Relaxed structures from a DFT study of the gas-phase reaction Hf(CH3O)(MeCp)2(CH3) + B(OH)(OSiH3)2 → Hf(OB(OSiH3)2)(CH3O)(MeCp)(CH3) + MeCpH; second reactant: a molecular model of boron's hydroxyl, surface modeled: silica, MeCpH: 1-methylcyclopentadiene

They can include metastable forms and fragments. Learned potentials proposed many of the starting structures.

A free molecule (1 B, 8 C, 19 H, 1 Hf, 4 O and 2 Si atoms, singlet), relaxed in ωB97X-D3(BJ):
35
pbc="F F F"
Hf 0.165 -0.943 0.272
C 0.778 -1.841 2.223
H -0.123 -1.932 2.857
H 1.215 -2.85 2.132
H 1.503 -1.215 2.772
C 1.173 2.03 -1.353
H 0.169 2.103 -1.795
H 1.174 2.589 -0.406
H 1.876 2.532 -2.037
C 1.58 0.599 -1.139
C 2.421 0.109 -0.107
H 2.85 0.709 0.696
C 2.589 -1.292 -0.284
H 3.175 -1.95 0.357
C 1.846 -1.677 -1.424
H 1.748 -2.689 -1.818
C 1.213 -0.515 -1.944
H 0.556 -0.478 -2.814
C -1.898 -2.976 -1.257
H -1.321 -3.239 -2.163
H -2.814 -2.446 -1.571
H -2.198 -3.912 -0.754
O -1.142 -2.18 -0.396
O -0.801 0.684 0.844
B -1.401 1.902 0.801
O -2.381 2.168 -0.128
Si -2.961 1.037 -1.181
H -1.853 0.448 -1.983
H -3.902 1.727 -2.094
H -3.659 -0.059 -0.464
O -1.042 2.893 1.679
Si 0.105 2.695 2.854
H 1.425 2.374 2.246
H -0.27 1.611 3.795
H 0.207 3.982 3.581

The reactants' complex (1 B, 14 C, 27 H, 1 Hf, 4 O and 2 Si atoms, singlet), relaxed in ωB97X-D3(BJ):
49
pbc="F F F"
Hf 0.806 0.05 0.436
C 1.166 -1.792 1.762
H 2.087 -1.775 2.366
H 1.206 -2.719 1.162
H 0.326 -1.903 2.468
C 4.222 -1.057 0.841
H 4.002 -2.088 1.15
H 4.243 -0.428 1.744
H 5.232 -1.043 0.4
C 3.212 -0.563 -0.156
C 2.366 -1.363 -0.979
H 2.279 -2.447 -0.924
C 1.657 -0.521 -1.858
H 0.896 -0.842 -2.568
C 2.044 0.818 -1.579
H 1.689 1.713 -2.086
C 3.016 0.781 -0.55
H 3.534 1.645 -0.134
C -1.759 2.627 0.912
H -1.547 3.291 0.063
H -2.25 3.231 1.692
H -2.465 1.855 0.581
C -0.499 2.028 1.465
C -0.43 0.999 2.436
H -1.282 0.449 2.835
C 0.928 0.83 2.819
H 1.296 0.137 3.572
C 1.711 1.706 2.042
H 2.791 1.823 2.109
C 0.831 2.432 1.182
H 1.118 3.211 0.475
C -1.069 1.466 -2.067
H -2.144 1.67 -2.193
H -0.673 1.043 -3.005
H -0.55 2.411 -1.849
O -0.877 0.572 -0.994
O -0.98 -1.286 0.196
H -0.899 -2.243 0.202
B -1.695 -0.681 -0.976
O -3.08 -0.397 -0.706
Si -3.967 -0.913 0.561
H -5.397 -0.645 0.264
H -3.788 -2.373 0.802
H -3.607 -0.198 1.819
O -1.524 -1.461 -2.166
Si -2.766 -1.896 -3.143
H -3.774 -2.735 -2.439
H -3.455 -0.717 -3.734
H -2.18 -2.699 -4.249
